Relaxed surfaces of W2Si2GeAl (Aem2)

Miller indices refer to the conventional cell with roughly a = 9.2 Å, b = 4.6 Å, c = 8.1 Å. A slab's termination, or an adsorbate's site, needn't be the most stable one. Unless it was free, the lattice is the bulk crystal's, which may come from another functional.

A (100) slab (2 Al, 2 Ge, 4 Si and 4 W atoms), relaxed in RPBE:
12
Lattice="4.6311 0 0 2.3156 4.1065 0 0 0 21.794" pbc="T T F"
Ge 3.473 1.342 7.222
W 1.158 0.005 7.535
Si 5.789 2.758 7.519
W 3.473 0.025 9.699
Si 1.158 1.281 9.74
Al 3.473 2.694 9.796
Al 5.789 2.694 11.998
W 1.158 0.025 12.095
Si 3.473 1.281 12.054
W 3.473 0.005 14.259
Si 3.473 2.758 14.275
Ge 1.158 1.342 14.572

A (100) slab with C added as an adsorbate (6 Al, 1 C, 6 Ge, 12 Si and 12 W atoms), relaxed in RPBE with the first 18 atoms held:
37
Lattice="6.9467 4.1065 0 -6.9467 4.1065 0 0 0 21.794" pbc="T T F"
Ge -1.158 1.342 5.972
Ge -3.473 5.448 5.972
Ge 1.158 5.448 5.972
Si -3.473 2.758 6.269
Si 1.158 2.758 6.269
W -5.789 4.112 6.285
W -1.158 4.112 6.285
W 3.473 4.112 6.285
Si -1.158 6.865 6.269
W -3.473 4.131 8.449
W 1.158 4.131 8.449
W 5.789 4.131 8.449
Si 1.158 1.281 8.49
Al -1.158 2.694 8.546
Al 3.473 2.694 8.546
Si -1.158 5.387 8.49
Si 3.473 5.387 8.49
Al 1.158 6.8 8.546
Al -3.472 2.681 10.729
Si -1.16 1.291 10.797
Al 1.14 2.697 10.778
W -1.188 4.14 10.838
W 3.473 4.133 10.845
Si -3.473 5.427 10.781
Si 1.148 5.358 10.77
Al -1.177 6.793 10.769
W -5.784 4.101 10.888
Si -1.212 2.743 12.933
W -3.781 4.166 12.94
Si 3.405 2.806 13.039
W 5.878 4.198 13.022
Si 0.884 6.555 12.956
W 1.134 4.092 13.055
C -5.823 4.287 13.231
Ge 3.483 5.459 13.319
Ge -1.361 5.335 13.405
Ge 0.586 1.788 14.459

A (100) slab with O added as an adsorbate (6 Al, 6 Ge, 1 O, 12 Si and 12 W atoms), relaxed in RPBE with the first 18 atoms held:
37
Lattice="6.9467 4.1065 0 -6.9467 4.1065 0 0 0 21.794" pbc="T T F"
Ge -1.158 1.342 5.972
Ge -3.473 5.448 5.972
Ge 1.158 5.448 5.972
Si -3.473 2.758 6.269
Si 1.158 2.758 6.269
W -5.789 4.112 6.285
W -1.158 4.112 6.285
W 3.473 4.112 6.285
Si -1.158 6.865 6.269
W -3.473 4.131 8.449
W 1.158 4.131 8.449
W 5.789 4.131 8.449
Si 1.158 1.281 8.49
Al -1.158 2.694 8.546
Al 3.473 2.694 8.546
Si -1.158 5.387 8.49
Si 3.473 5.387 8.49
Al 1.158 6.8 8.546
Al 1.16 2.693 10.74
Al -1.155 6.8 10.741
Si -1.153 1.281 10.796
Al -3.471 2.698 10.798
W -5.781 4.129 10.834
W -1.161 4.129 10.835
Si -3.471 5.397 10.817
Si 1.158 5.388 10.797
W 3.476 4.122 10.862
Si -1.174 2.756 13.002
W 1.137 4.107 13.005
W 5.815 4.107 13.005
Si 1.181 6.863 13.002
Si 3.477 2.762 13.051
Ge 1.08 1.402 13.254
Ge -1.073 5.509 13.254
Ge 3.476 5.353 13.363
W -3.47 4.14 13.463
O -3.47 4.188 15.196

A (100) slab with O added as an adsorbate (6 Al, 6 Ge, 1 O, 12 Si and 12 W atoms), relaxed in RPBE with the first 18 atoms held:
37
Lattice="6.9467 4.1065 0 -6.9467 4.1065 0 0 0 21.794" pbc="T T F"
Ge -1.158 1.342 5.972
Ge -3.473 5.448 5.972
Ge 1.158 5.448 5.972
Si -3.473 2.758 6.269
Si 1.158 2.758 6.269
W -5.789 4.112 6.285
W -1.158 4.112 6.285
W 3.473 4.112 6.285
Si -1.158 6.865 6.269
W -3.473 4.131 8.449
W 1.158 4.131 8.449
W 5.789 4.131 8.449
Si 1.158 1.281 8.49
Al -1.158 2.694 8.546
Al 3.473 2.694 8.546
Si -1.158 5.387 8.49
Si 3.473 5.387 8.49
Al 1.158 6.8 8.546
Al -1.16 6.779 10.723
Si -1.188 1.299 10.798
Al -3.513 2.685 10.771
Al 1.135 2.698 10.753
W -5.82 4.147 10.805
Si -3.496 5.394 10.754
Si 1.146 5.374 10.803
W -1.204 4.109 10.934
W 3.483 4.114 10.851
Si 3.418 2.596 12.921
W -3.477 4.15 13.04
W 1.156 4.113 13.025
W 5.775 4.103 12.971
Si 1.298 6.89 12.952
Si -1.014 2.685 13.144
Ge 1.134 1.299 13.311
Ge -0.856 5.665 13.465
Ge 3.471 4.94 13.697
O -2.282 3.254 14.242

A (100) slab (6 Al, 6 Ge, 12 Si and 12 W atoms), relaxed in RPBE with the first 18 atoms held:
36
Lattice="6.9467 4.1065 0 -6.9467 4.1065 0 0 0 21.794" pbc="T T F"
Ge -1.158 1.342 5.972
Ge -3.473 5.448 5.972
Ge 1.158 5.448 5.972
Si -3.473 2.758 6.269
Si 1.158 2.758 6.269
W -5.789 4.112 6.285
W -1.158 4.112 6.285
W 3.473 4.112 6.285
Si -1.158 6.865 6.269
W -3.473 4.131 8.449
W 1.158 4.131 8.449
W 5.789 4.131 8.449
Si 1.158 1.281 8.49
Al -1.158 2.694 8.546
Al 3.473 2.694 8.546
Si -1.158 5.387 8.49
Si 3.473 5.387 8.49
Al 1.158 6.8 8.546
Al -3.471 2.692 10.745
Al 1.161 2.692 10.744
Al -1.157 6.799 10.745
Si -1.155 1.281 10.804
W -5.787 4.13 10.849
W -1.154 4.13 10.849
W 3.476 4.128 10.849
Si -3.471 5.385 10.806
Si 1.16 5.388 10.804
Si -1.164 2.764 13.036
Si 3.477 2.758 13.033
W -3.47 4.116 13.01
W 1.162 4.111 13.004
W 5.791 4.112 13.004
Si 1.17 6.87 13.036
Ge 1.153 1.353 13.325
Ge -1.146 5.46 13.325
Ge 3.476 5.45 13.33
